Relaxed structures: amorphous Si26Ag16S58

A learned potential made each cell by melting and quenching, and DFT then relaxed it at 0 K.

A cell of the glass, with its volume free (16 Ag, 58 S and 26 Si atoms), relaxed in r2SCAN+rVV10:
100
Lattice="13.0525 0 0 0 13.0525 0 0 0 13.0525" pbc="T T T"
Ag 2.333 0.458 0.275
S 6.315 0.193 0.386
S 2.351 2.862 0.479
S 5.287 7.358 0.707
Ag 9.158 4.554 0.767
Ag 12.388 12.927 0.829
Si 2.744 10.102 0.999
Ag 4.807 3.266 1.185
Si 8.8 7.723 1.416
S 4.722 10.781 1.373
S 10.911 8.1 1.51
S 11.015 2.915 1.552
S 1.492 11.676 1.634
Si 5.887 9.043 1.914
S 7.893 9.646 1.899
Ag 0.307 2.459 1.995
S 2.108 8.291 1.978
S 0.268 5.449 2.221
S 7.986 2.096 2.377
Si 3.941 7.265 2.408
S 8.128 6.093 2.642
S 10.524 12.555 2.556
Si 10.015 1.623 2.805
S 4.711 1.463 3.041
S 3.734 5.231 3.053
Ag 2.122 0.561 3.22
S 12.599 9.955 3.52
Si 11.414 8.193 3.591
Si 1.697 4.824 3.682
Si 6.649 1.266 3.822
S 5.184 8.318 3.779
Si 12.342 6.127 4.02
S 7.028 12.238 4.099
S 1.445 2.84 4.328
Si 9.012 6.309 4.641
Si 11.05 12.77 4.646
S 10.712 4.97 4.716
S 9.686 8.359 4.796
S 10.49 1.726 4.884
Si 0.626 10.597 5.238
S 2.78 10.705 5.222
S 0.087 12.667 5.206
Ag 3.771 1.853 5.349
S 1.013 6.055 5.305
S 6.662 2.734 5.373
S 10.055 11.421 5.96
Si 7.93 11.754 5.951
S 7.621 5.94 6.076
S 6.963 9.98 6.524
S 3.8 7.808 6.698
S 0.422 9.379 6.982
Si 2.562 9.512 6.99
Si 7.491 2.161 7.219
Ag 8.471 8.041 7.238
Ag 0.473 3.953 7.449
S 3.139 4.656 7.534
S 7.351 0.03 7.576
S 3.363 1.382 7.715
S 9.382 2.93 7.706
S 12.643 1.645 7.803
S 11.677 5.595 7.99
Ag 4.881 12.483 7.981
S 6.295 3.513 8.425
Si 3.503 6.589 8.456
Si 4.149 3.092 8.61
Si 10.824 1.602 8.691
S 3.581 10.372 8.763
Ag 6.853 10.195 8.906
S 1.631 7.316 9.173
S 10.432 12.521 9.193
S 9.57 7.727 9.458
S 0.699 11.786 9.547
Ag 7.245 7.112 9.581
Si 10.957 6.106 9.787
S 4.984 6.512 9.94
S 6.484 0.952 10.357
S 0.703 4.005 10.366
Ag 7.643 4.343 10.376
Si 2.43 11.065 10.498
S 4.075 3.103 10.745
Si 11.979 12.343 10.673
Si 0.955 6.09 10.779
Si 10.595 2.3 10.906
S 10.104 4.406 11.192
S 3.581 12.72 11.204
S 12.199 7.011 11.346
S 6.626 10.538 11.267
Ag 4.828 8.585 11.364
Ag 8.937 11.676 11.549
S 12.42 1.214 11.626
Ag 9.948 9.048 11.64
Si 5.732 12.436 11.565
Si 2.357 3.896 11.701
S 2.374 9.473 11.953
Si 7.192 1.74 12.233
S 11.404 10.983 12.158
S 9.275 1.21 12.255
S 2.418 5.947 12.307
S 8.404 7.217 12.519
S 6.793 3.727 12.741

A cell of the glass, with its volume free (16 Ag, 58 S and 26 Si atoms), relaxed in r2SCAN+rVV10:
100
Lattice="13.0626 0 0 0 13.0626 0 0 0 13.0626" pbc="T T T"
Ag 5.976 0.986 0.082
Si 10.356 1.816 0.076
S 3.449 2.11 0.194
Si 11.887 4.965 0.175
S 11.724 10.669 0.167
S 6.536 8.607 0.306
Si 4.94 10.057 0.254
S 12.328 1.065 0.509
S 0.816 4.56 0.533
S 8.701 0.83 0.765
S 11.238 6.905 0.77
Ag 0.151 8.562 0.78
S 10.359 3.721 1.049
S 3.216 9.033 0.98
Ag 9.055 11.521 1.071
S 5.556 11.762 1.209
S 4.412 5.887 1.331
Si 6.372 5.051 1.737
S 6.251 2.941 2.032
Ag 2.651 3.526 2.082
Ag 9.472 6.534 2.347
S 9.105 9.422 2.326
Ag 3.991 0.797 2.425
Ag 6.565 8.611 3.043
S 2.139 11.413 2.993
Si 2.927 9.426 3.074
S 7.298 6.116 3.237
S 1.233 8.016 3.181
Ag 7.147 11.477 3.277
S 11.74 11.444 3.422
S 9.082 1.926 3.95
Si 6.923 2.179 3.966
Si 10.32 9.922 3.965
S 5.847 0.421 4.217
S 2.965 4.802 4.159
S 2.029 1.527 4.283
S 4.507 9.136 4.396
Si 0.566 11.44 4.45
S 11.131 8.072 4.733
S 12.814 3.84 5.041
Si 0.196 8.294 5.057
Si 1.877 3.467 5.221
S 8.87 10.99 5.229
S 6.298 3.729 5.303
S 9.495 4.924 5.528
Si 1.258 0.158 5.712
Si 9.675 2.777 5.804
S 0.732 10.045 6.04
Ag 4.437 11.081 5.998
S 7.547 7.714 6.374
Si 11.904 2.609 6.489
S 0.604 6.846 6.579
S 12.509 0.605 6.822
Si 8.182 9.792 6.866
S 2.686 12.516 7.063
Si 6.847 2.973 7.184
S 4.055 5.984 7.169
Si 8.697 5.983 7.174
S 2.243 2.959 7.303
S 8.611 1.813 7.391
S 5.277 1.612 7.639
S 6.525 10.812 7.673
Si 2.332 7.09 7.83
S 9.895 9.927 8.071
S 10.431 6.552 8.202
S 11.844 3.732 8.324
Si 3.09 4.514 8.429
S 7.235 4.809 8.371
Ag 5.77 7.817 8.394
S 3.195 8.974 8.484
Ag 1.105 12.309 8.985
Si 9.701 8.202 9.306
S 1.641 5.788 9.363
Ag 7.348 12.541 9.42
Si 4.953 1.877 9.711
S 4.253 3.849 10.098
S 3.52 0.379 10.229
Ag 8.373 3.395 10.159
S 7.897 7.63 10.174
Ag 6.817 9.892 10.246
S 0.898 2.147 10.406
Si 12.016 3.097 10.36
S 12.053 12.131 10.368
S 11.287 8.589 10.66
Si 3.284 8.711 10.667
S 6.719 1.508 10.787
S 10.298 1.926 10.942
S 4.46 6.905 10.971
S 11.63 5.064 11.096
S 4.51 10.416 11.213
S 1.341 8.719 11.313
Si 10.777 10.565 11.259
S 8.819 11.198 11.388
Si 2.286 1.137 11.835
Ag 1.402 6.495 12.305
Ag 9.165 6.923 12.397
Si 12.706 12.389 12.418
S 1.731 12.237 12.55
S 7.078 5.328 12.72
Si 5.508 6.801 12.824

A cell of the glass, with its volume free (16 Ag, 58 S and 26 Si atoms), relaxed in r2SCAN+rVV10:
100
Lattice="13.0511 0 0 0 13.0511 0 0 0 13.0511" pbc="T T T"
S 10.031 4.626 0.126
S 1.981 5.707 0.095
S 3.417 2.359 0.614
Ag 3.117 12.282 0.639
Si 12.402 0.262 0.66
Si 3.082 7.458 0.749
S 1.642 9.096 0.655
Si 5.387 3.303 0.835
Ag 6.988 7.798 0.83
S 8.054 11.527 0.793
S 7.041 1.903 0.951
Ag 5.114 10.055 1.3
Si 10.024 11.879 1.452
S 11.427 7.03 1.691
S 1.091 0.167 1.762
S 10.664 0.824 1.82
Si 11.003 4.967 2.018
S 12.673 3.629 2.266
S 5.398 4.435 2.514
Ag 7.477 5.721 2.622
Si 2.123 9.207 2.765
S 3.175 7.323 2.898
Ag 8.672 8.163 2.922
S 10.206 10.53 3.148
S 3.372 10.812 3.149
Ag 5.801 7.852 3.221
S 4.86 0.614 3.337
S 9.572 4.426 3.502
S 0.201 9.257 3.664
S 2.371 3.471 3.937
S 6.746 10.539 3.912
Ag 0.91 12.483 4.114
S 8.339 0.334 4.217
Si 0.335 4.042 4.258
Si 6.352 12.584 4.339
S 0.287 6.135 4.511
Si 8.686 11.308 4.468
S 8.692 7.338 5.331
Si 4.417 1.08 5.425
Si 9.701 5.588 5.404
Si 3.559 4.111 5.596
S 12.186 2.893 5.673
S 5.342 2.974 5.658
S 4.059 6.2 5.657
Ag 3.22 11.277 5.715
Si 0.252 9.625 5.779
S 2.501 0.72 6.129
Si 11.906 6.266 6.085
S 12.774 11.592 6.145
S 5.659 12.645 6.345
S 8.699 3.94 6.439
S 2.243 8.996 6.411
S 9.269 10.629 6.389
S 11.681 8.381 6.511
S 6.281 8.402 7.041
S 2.765 3.943 7.563
Si 12.417 3.514 7.736
Si 3.876 5.757 7.727
S 8.617 0.811 7.865
S 12.905 5.588 7.874
Si 8.857 11.751 8.173
Si 9.05 4.385 8.466
S 5.758 5.155 8.498
Ag 0.423 11.884 8.549
Ag 3.23 13.032 8.49
S 0.383 1.781 8.561
Si 6.866 6.961 8.556
Si 2.404 9.031 8.581
S 8.961 6.491 8.839
Si 5.921 9.545 8.787
Ag 11.382 8.76 9.039
S 3.977 10.438 9.041
S 10.806 3.373 9.107
S 2.998 7.053 9.223
S 5.292 1.519 9.263
S 7.058 11.256 9.257
S 10.539 11.294 9.36
Si 7.338 1.437 9.501
S 0.778 9.603 9.687
S 7.862 3.502 10.012
S 6.393 8.114 10.254
Ag 1.008 5.985 10.597
Si 0.884 1.703 10.661
S 2.034 3.559 10.671
S 1.815 12.91 10.756
Ag 9.599 9.763 10.988
S 11.879 7.051 11.138
S 8.313 0.411 11.177
Ag 4.174 0.985 11.43
Ag 9.85 2.45 11.678
S 5.235 4.465 12.038
S 12.358 1.811 12.15
Ag 12.577 9.217 12.191
S 8.893 7.888 12.312
Si 3.198 4.075 12.422
S 5.288 11.985 12.457
Si 10.554 6.723 12.762
S 4.728 8.047 12.753
Si 6.992 0.094 12.851
S 11.556 11.407 13.043

A cell of the glass, with its volume free (16 Ag, 58 S and 26 Si atoms), relaxed in r2SCAN+rVV10:
100
Lattice="13.0777 0 0 0 13.0777 0 0 0 13.0777" pbc="T T T"
S 6.895 9.511 0.031
Ag 10.075 3.582 0.096
S 1.93 11.387 0.091
S 6.115 1.817 0.274
S 12.073 5.165 0.326
S 0.509 8.203 0.364
Ag 12.834 2.692 0.474
Si 2.113 6.799 0.469
S 6.469 6.283 1.005
Ag 10.055 6.34 1.27
S 4.917 11.803 1.399
Ag 7.782 4.473 1.662
Si 7.055 8.124 1.671
Si 4.96 0.833 1.799
S 3.192 2.004 1.768
Si 9.819 10.419 1.895
S 8.389 12.015 1.935
S 8.907 2.411 2.091
S 2.402 5.451 2.097
S 0.057 1.01 2.446
S 9.096 8.41 2.438
Ag 2.352 11.171 2.704
Si 6.476 11.899 2.884
S 11.624 4.249 3.265
S 11.47 10.719 3.268
Si 2.028 1.286 3.455
Ag 0.719 9.263 3.505
S 6.15 0.821 3.576
S 3.825 8.291 3.589
S 5.257 4.653 3.727
Si 3.691 6.184 3.664
Si 5.937 8.578 3.678
Si 9.824 3.231 3.767
Si 12.448 2.421 3.928
S 12.606 7.167 4.055
Ag 10.077 6.886 4.203
S 6.095 10.56 4.487
S 2.963 12.975 4.543
S 1.248 2.871 4.772
S 8.778 4.842 4.832
S 10.761 1.754 5.04
Si 6.638 5.333 5.209
S 6.869 7.479 5.313
Ag 2.226 10.492 5.402
Si 10.919 10.764 5.358
S 9.088 11.818 5.353
S 2.67 5.688 5.483
Si 12.313 7.582 6.044
S 12.607 11.873 6.148
S 10.59 8.89 6.387
S 11.897 5.663 6.95
S 8.067 1.474 7.077
S 6.371 4.517 7.115
Si 2.352 6.999 7.145
S 0.85 8.515 7.075
Ag 5.607 1.445 7.296
Si 8.549 12.516 7.301
Ag 1.064 3.22 7.396
Ag 3.925 4.063 7.467
S 4.089 8.207 7.578
S 3.179 1.545 7.725
S 3.068 11.383 7.706
S 6.688 11.473 7.716
Si 11.989 12.645 8.033
S 12.119 1.707 8.278
Ag 5.521 6.415 8.455
S 2.028 5.473 8.55
S 9.213 5.978 8.702
S 10.066 11.983 8.73
Si 11.328 5.896 9.001
Si 3.462 9.87 8.955
Ag 8.371 2.535 9.203
S 0.199 12.1 9.647
Si 3.363 1.612 9.802
Si 6.764 11.036 9.774
S 11.958 4.199 10.119
S 8.38 9.661 10.062
Si 12.944 1.06 10.214
S 5.098 2.785 10.331
S 12.247 7.357 10.271
S 1.878 9.144 10.318
Ag 3.265 6.872 10.365
S 5.053 9.958 10.423
Si 8.412 5.684 10.671
S 6.453 6.651 10.73
S 1.542 2.273 10.788
S 3.879 12.947 10.94
S 7.283 12.773 11.012
S 8.364 3.707 11.301
Si 5.571 1.004 11.454
Si 12.79 5.644 11.459
Si 7.624 8.314 11.523
Ag 9.765 12.363 11.725
S 11.637 1.118 11.869
S 1.835 5.357 11.945
S 9.361 7.149 11.939
Si 2.051 9.438 12.509
Ag 12.626 11.87 12.845
S 3.715 8.132 13.076
S 10.625 10.357 13.06

A cell of the glass, with its volume free (16 Ag, 58 S and 26 Si atoms), relaxed in r2SCAN+rVV10:
100
Lattice="13.1922 0 0 0 13.1922 0 0 0 13.1922" pbc="T T T"
S 6.047 1.084 0.09
S 9.497 3.158 0.262
Ag 9.358 10.836 0.29
S 2.722 8.967 0.411
S 8.254 8.618 0.537
Si 11.413 4.065 0.735
S 10.525 6.058 0.803
Ag 0.566 7.656 0.752
S 0.114 0.675 1.083
S 3.032 2.806 1.247
S 9.16 12.933 1.508
Si 7.096 13.043 1.515
Si 4.389 6.334 1.8
S 6.166 11.099 1.815
S 3.174 12.443 1.808
Si 2.115 1.093 1.895
S 6.132 5.076 2.262
Ag 7.838 7.044 2.452
S 2.388 6.023 2.552
S 12.221 3.693 2.669
Si 12.74 1.612 2.906
S 12.5 7.447 2.868
S 4.842 8.106 2.89
S 12.269 11.045 3.031
Si 4.917 12.312 3.141
S 6.274 0.761 3.282
S 1.91 9.694 3.453
Si 2.856 7.807 3.732
Ag 2.644 3.813 3.793
Si 13.063 9.161 3.807
S 1.444 1.42 3.946
S 11.104 0.936 4.097
Si 6.335 4.828 4.411
S 9.181 7.69 4.39
S 8.397 4.242 4.635
Si 11.481 12.099 4.658
S 4.923 3.272 4.803
S 9.57 11.178 4.998
S 4.459 11.517 5.02
Ag 2.063 12.213 5.325
Si 9.366 6.067 5.584
S 11.391 5.338 5.734
S 5.953 6.488 5.661
S 2.629 7.265 5.706
S 12.598 8.707 5.876
Ag 1.466 5.183 5.996
S 0.359 3.084 6.309
S 12.852 12.262 6.359
Ag 8.639 2.832 6.69
Ag 3.556 9.187 6.699
Si 4.628 3.036 6.948
S 3.771 1.192 7.005
S 7.419 9.53 7.05
Si 9.095 10.855 7.04
Ag 5.747 12.724 7.035
Si 12.613 10.303 7.215
Si 11.962 4.029 7.36
Si 5.554 5.528 7.532
S 8.959 6.265 7.712
S 8.286 12.804 7.663
S 3.588 4.707 7.826
S 6.494 3.602 7.881
S 10.579 2.694 8.133
Ag 1.49 2 8.188
S 10.689 10.094 8.237
Si 7.718 7.858 8.391
S 4.315 10.558 8.453
S 5.766 7.109 8.894
S 13.11 5.061 8.959
S 0.558 10.265 9.033
Ag 12.179 1.351 9.451
Si 2.546 13.071 9.603
Si 2.746 9.974 9.651
Si 8.559 13.015 9.829
S 2.672 7.894 10.236
S 8.573 8.542 10.237
S 4.481 1.151 10.295
S 7.832 1.754 10.315
S 10.548 12.834 10.442
S 10.112 5.135 10.547
S 1.167 1.272 10.594
Ag 11.741 10.591 10.732
Si 12.201 5.22 10.879
S 7.11 11.811 10.875
Si 6.276 0.564 11.235
S 2.687 11.397 11.282
S 12.926 7.125 11.548
S 5.586 8.879 11.593
Si 7.446 7.862 11.983
Ag 3.073 2.122 12.143
Si 3.725 7.926 12.125
S 7.29 5.693 12.165
Si 10.974 8.013 12.158
S 12.845 3.764 12.361
Ag 9.883 0.733 12.545
Si 9.3 5.11 12.489
Ag 0.797 10.418 12.583
S 4.174 5.957 12.867
Ag 4.575 10.935 13.017
S 11.687 9.855 13.092

A cell of the glass, with its volume free (16 Ag, 58 S and 26 Si atoms), relaxed in r2SCAN+rVV10:
100
Lattice="13.0415 0 0 0 13.0415 0 0 0 13.0415" pbc="T T T"
Si 4.664 5.892 0.103
S 4.21 11.123 0.065
S 13.036 2.72 0.451
S 4.883 1.619 0.617
S 9.753 10.375 0.917
Si 11.25 1.71 1.026
S 1.828 0.29 1.125
S 6.372 5.065 1.139
Si 8.463 8.733 1.284
Ag 4.363 8.912 1.293
S 3.107 6.432 1.522
Si 11.43 7.447 1.589
S 7.71 12.753 1.574
S 9.659 2.976 1.758
S 12.448 5.592 1.797
Si 5.979 0.734 2.248
Si 0.713 10.088 2.168
S 11.575 13.022 2.244
S 9.435 7.15 2.347
S 6.684 9.252 2.327
Si 0.604 12.423 2.588
S 12.188 8.909 2.98
Si 7.024 11.312 3.026
S 2.952 3.304 3.071
S 2.575 9.569 3.096
S 5.042 12.157 3.307
Si 3.324 5.379 3.359
S 6.532 2.298 3.575
Si 4.729 3.209 4.268
S 1.686 13.003 4.331
S 5.192 5.289 4.373
Ag 10.311 12.702 4.434
S 1.927 6.309 4.696
S 8.257 11.162 4.664
S 9.611 2.109 4.879
Si 2.661 8.36 4.934
S 11.303 5.103 5.105
S 4.691 8.604 5.228
S 13.017 2.353 5.821
S 7.892 6.25 5.834
Ag 7.998 8.911 5.824
Si 0.341 0.229 5.995
Si 11.009 3.15 5.972
Ag 4.725 11.003 5.958
S 12 11.729 6.01
S 3.905 2.365 6.061
S 10.628 8.38 6.083
Si 10.042 6.399 6.271
S 1.129 9.012 6.282
Ag 8.461 0.467 6.364
Ag 3.132 5.067 6.943
S 7.153 3.206 6.983
S 5.875 12.916 7.195
Si 5.467 2.023 7.543
S 1.855 0.044 7.594
Si 7.009 5.289 7.614
Ag 5.524 8.315 7.851
Ag 10.702 12.465 7.906
S 10.433 3.363 8.101
S 0.864 4.472 8.188
S 5.134 5.917 8.219
S 7.494 9.977 8.186
Si 1.871 9.203 8.278
Ag 10.252 9.323 8.331
Si 10.181 5.477 8.363
S 3.735 10.084 8.388
Ag 2.355 2.541 8.757
Si 7.157 11.997 8.794
S 8.696 0.354 8.934
Ag 12.668 2.534 9.18
S 8.285 5.761 9.312
S 0.322 10.256 9.296
S 4.705 2.45 9.412
S 11.573 6.759 9.445
Si 0.859 12.334 9.362
S 2.079 7.382 9.482
Si 0.474 5.918 9.647
S 12.186 0.29 9.886
Ag 6.698 8.955 10.451
S 10.347 10.416 10.561
Ag 4.187 10.439 10.708
S 6.447 11.774 10.776
S 2.389 12.761 10.858
Ag 5.098 0.744 11.162
Ag 8.81 12.236 11.59
S 7.48 2.869 11.657
S 0.878 5.373 11.709
S 4.197 4.232 11.9
S 10.4 4.691 11.871
Ag 2.373 8.401 11.882
S 4.84 7.641 12.041
S 10.302 1.151 12.214
Si 10.049 9.21 12.164
S 8.24 8.008 12.302
S 11.681 7.881 12.575
Si 9.337 3.009 12.686
Si 2.283 11.761 12.794
Si 5.857 3.425 12.941
Si 12.279 4.651 12.916
S 0.834 10.141 13.005
